Relaxed surfaces of SiMo2O8 (P2/c)

Miller indices refer to the conventional cell with roughly a = 4.8 Å, b = 5.5 Å, c = 9.8 Å, beta = 119.0°. A slab's termination, or an adsorbate's site, needn't be the most stable one. Unless it was free, the lattice is the bulk crystal's, which may come from another functional.

A (012) slab (16 Mo, 64 O and 8 Si atoms), relaxed in r2SCAN with the first 30 atoms held:
88
Lattice="4.7917 0 0 -0.0028 14.0974 0 0 0 27.9192" pbc="T T F"
O 1.8 4.367 11.599
O 0.446 8.106 11.721
O 0.3 1.116 11.784
O 2.11 11.918 11.835
O 4.498 5.66 12.714
O 2.685 8.955 12.664
O 4.349 12.767 12.777
O 2.998 2.409 12.899
Mo 1.135 4.816 13.183
Si 1.2 8.313 13.346
O 0.6 10.04 13.356
Mo 1.265 11.686 13.411
O 1.954 6.687 13.535
O 2.1 13.81 13.576
O 0.29 3.341 13.787
O 4.507 7.805 14.132
O 2.694 11.434 14.343
O 2.843 4.46 14.384
Mo 3.529 13.558 14.508
O 4.197 1.106 14.564
Si 3.597 2.834 14.574
Mo 3.662 6.331 14.736
O 1.8 8.738 15.02
O 0.446 12.478 15.142
O 0.3 5.487 15.205
O 2.113 2.192 15.256
O 4.498 10.031 16.135
O 2.685 13.326 16.085
O 4.352 3.04 16.198
O 2.998 6.78 16.321
O 3.212 4.132 6.502
O 3.293 12.302 6.578
O 3.32 9.433 7.284
O 4.12 6.662 7.413
Mo 3.816 4.833 7.883
Mo 3.628 11.3 7.874
Si 3.472 8.041 8.03
O 0.525 11.262 8.009
O 1.7 0.101 8.125
O 0.446 3.828 8.353
O 1.962 7.474 8.389
O 2.599 4.641 9.165
O 4.421 1.348 9.303
O 4.359 8.329 9.418
O 2.999 12.073 9.449
Mo 1.103 0.444 9.644
O 0.471 5.704 9.932
Si 1.183 3.857 9.977
O 1.958 2.352 10.061
Mo 1.248 7.275 10.087
O 2.141 9.378 10.115
O 0.265 13.06 10.322
O 4.489 3.452 10.737
O 2.814 0.103 10.93
O 2.69 6.969 10.944
Si 3.559 12.601 11.03
Mo 3.547 9.205 11.132
O 4.226 10.794 11.121
Mo 3.665 1.904 11.296
Mo 1.132 9.243 16.623
O 0.572 0.353 16.798
Mo 1.251 1.941 16.787
Si 1.235 12.643 16.89
O 2.107 4.177 16.975
O 1.984 11.043 16.989
O 0.308 7.694 17.182
O 4.53 12.185 17.597
O 2.657 1.769 17.804
Mo 3.549 3.872 17.832
Si 3.614 7.289 17.942
O 2.84 8.794 17.859
O 4.327 5.442 17.988
Mo 3.694 10.702 18.276
O 0.439 2.818 18.501
O 1.795 13.172 18.47
O 0.377 9.799 18.616
O 2.198 6.506 18.754
O 2.835 3.673 19.53
O 4.351 7.319 19.566
O 3.098 11.046 19.794
Si 1.326 3.106 19.889
O 4.27 13.982 19.91
Mo 0.981 6.314 20.036
Mo 1.166 13.945 20.045
O 0.677 4.485 20.506
O 1.477 1.714 20.635
O 1.502 12.942 21.341
O 1.585 7.015 21.417

A (10-2) slab (12 Mo, 48 O and 6 Si atoms), relaxed in r2SCAN:
66
Lattice="5.5509 0 0 0 9.9236 0 0 0 27.8605" pbc="T T F"
O 5.404 4.327 7.12
O 0.147 9.289 7.12
O 3.309 2.808 7.456
O 2.242 7.77 7.456
Mo 4.536 3.557 8.318
Mo 1.015 8.519 8.318
O 0.036 2.101 8.997
O 5.515 7.062 8.997
O 1.987 0.098 9.354
O 3.564 5.06 9.354
O 0.523 4.646 9.702
O 5.028 9.607 9.702
Si 1.274 1.515 9.867
Si 4.277 6.477 9.867
O 2.387 2.713 9.967
O 3.164 7.675 9.967
Mo 1.825 4.38 10.779
Mo 3.726 9.342 10.779
O 0.795 1.224 11.448
O 4.756 6.186 11.448
O 3.317 0.957 11.552
O 2.234 5.919 11.552
O 3.61 3.871 12.074
O 1.941 8.833 12.074
O 0.968 3.69 12.203
O 4.583 8.651 12.203
Mo 1.683 0.418 12.869
Mo 3.868 5.379 12.869
O 2.202 2.268 13.844
O 3.349 7.23 13.844
O 5.214 2.415 13.949
Si 1.034 3.638 13.93
O 5.214 4.862 13.912
O 0.337 7.377 13.949
Si 4.517 8.6 13.93
O 0.337 9.823 13.912
O 3.349 0.047 14.017
O 2.202 5.008 14.017
Mo 3.868 1.897 14.991
Mo 1.683 6.859 14.991
O 0.968 3.587 15.658
O 4.583 8.549 15.658
O 3.61 3.406 15.786
O 1.941 8.368 15.786
O 2.234 1.358 16.309
O 3.317 6.32 16.309
O 4.756 1.091 16.413
O 0.795 6.053 16.413
Mo 1.825 2.896 17.081
Mo 3.726 7.858 17.081
O 2.387 4.564 17.893
O 3.164 9.526 17.893
Si 4.277 0.8 17.994
Si 1.274 5.762 17.994
O 0.523 2.631 18.158
O 5.028 7.593 18.158
O 3.564 2.217 18.507
O 1.987 7.178 18.507
O 5.515 0.215 18.863
O 0.036 5.176 18.863
Mo 4.536 3.72 19.543
Mo 1.015 8.681 19.543
O 3.309 4.469 20.405
O 2.242 9.43 20.405
O 5.404 2.95 20.74
O 0.147 7.911 20.74

A (010) slab (8 Mo, 32 O and 4 Si atoms), relaxed in r2SCAN with the first 22 atoms held:
44
Lattice="4.7917 0 0 -0.0028 8.6885 0 0 0 24.9417" pbc="T T F"
O 1.951 1.02 10.311
O 0.443 3.324 10.311
O 2.098 5.378 10.395
O 0.294 7.654 10.395
Mo 3.527 4.489 10.771
Mo 3.657 8.543 10.771
Si 1.197 2.172 11.475
O 4.504 1.24 11.559
O 2.682 3.105 11.559
O 4.191 5.46 12.101
O 2.992 7.573 12.101
O 1.797 1.115 12.841
O 0.598 3.229 12.841
O 2.107 5.584 13.382
O 0.285 7.449 13.382
Si 3.592 6.516 13.467
Mo 1.132 0.145 14.171
Mo 1.262 4.199 14.171
O 4.495 1.034 14.547
O 2.691 3.31 14.547
O 4.346 5.365 14.631
O 2.837 7.668 14.631
O 1.809 0.857 7.298
O 0.586 3.487 7.298
O 2.365 5.66 7.641
O 0.027 7.373 7.641
Si 3.592 6.516 8.296
Mo 1.039 0.092 8.564
Mo 1.356 4.252 8.564
O 4.438 1.035 8.948
O 2.749 3.309 8.948
O 4.429 5.387 9.167
O 2.755 7.645 9.167
O 2.034 1.043 15.775
O 0.36 3.301 15.775
O 2.04 5.379 15.994
O 0.351 7.654 15.994
Mo 3.433 4.436 16.377
Mo 3.75 8.597 16.377
Si 1.197 2.172 16.646
O 4.762 1.315 17.3
O 2.424 3.029 17.3
O 4.203 5.201 17.644
O 2.98 7.831 17.644

A (111) slab (16 Mo, 64 O and 8 Si atoms), relaxed in r2SCAN:
88
Lattice="7.333 0 0 -1.0725 11.3175 0 0 0 26.6869" pbc="T T F"
O 0.281 11.163 6.697
O 1.828 5.157 8.01
O 6.505 4.826 8.134
O 5.288 11.06 8.072
Mo -0.261 11.133 8.271
O 2.953 7.376 8.548
O 2.685 9.83 8.585
O 0.347 9.55 8.931
O 1.626 1.337 9
O 4.059 1.343 8.985
O 3.599 3.816 8.962
Mo 0.449 5.319 9.098
O 0.561 7.164 9.059
Si 1.725 8.465 9.118
Mo 3.504 5.722 9.231
Si 2.728 2.506 9.53
Mo 3.725 11.104 9.479
O 1.271 3.535 9.992
O 5.083 6.167 9.999
O 4.482 9.044 10.166
O 6.414 0.196 10.498
O 2.518 5.741 10.58
O 5.926 2.796 10.69
O 1.962 8.513 10.794
O 2.914 10.9 10.997
O 3.269 2.371 11.12
O -0.224 5.175 11.103
O -0.66 7.638 11.415
Si 5.751 6.164 11.702
Mo 3.788 8.897 11.735
O -0.11 10.389 11.747
O 0.61 1.588 11.878
Mo 0.558 3.388 11.879
O 4.712 4.739 11.945
Mo 4.797 2.947 11.97
Si 6.873 0.2 12.126
O 4.341 7.242 12.105
Mo 0.46 8.791 12.247
O 4.896 10.043 12.535
O 5.51 1.212 12.759
O 1.935 3.899 12.859
O 1.282 6.736 12.868
O 6.605 3.52 13.052
O 2.263 9.173 13.206
O 6.135 6.184 13.481
O 2.866 0.52 13.634
O 0.202 0.142 13.828
O -0.217 8.621 13.819
O 3.96 2.828 13.927
O 3.502 5.315 14.152
Mo 0.605 6.567 14.44
Si 2.598 3.84 14.561
O 4.058 8.116 14.582
Mo 4.673 1.093 14.717
O 3.686 10.619 14.741
Mo 1.58 0.653 14.808
O 1.528 2.453 14.809
O 1.175 4.969 14.94
Mo 4.61 6.461 14.952
Si 2.647 9.194 14.985
O 1.725 7.719 15.272
O 6.202 1.669 15.567
O 1.289 10.182 15.584
O 5.484 4.458 15.69
O 6.436 6.845 15.892
O 3.544 1.245 15.996
O 5.88 9.617 16.107
O 3.056 3.844 16.189
O 3.917 6.313 16.521
O 0.867 0.506 16.695
O 3.315 9.191 16.688
Si 6.743 1.534 17.157
Mo 4.674 4.253 17.208
Mo 4.894 9.636 17.456
Si 6.673 6.893 17.568
O 0.504 8.194 17.628
Mo 0.616 10.039 17.588
O 5.871 0.225 17.725
O 0.511 2.703 17.686
O 5.412 2.697 17.702
O 0.718 5.808 17.756
O 5.713 5.528 18.102
O 5.445 7.982 18.139
Mo 1.326 4.225 18.416
O 3.11 4.298 18.615
O 1.893 10.531 18.553
O -0.763 10.201 18.676
O 0.785 4.195 19.99
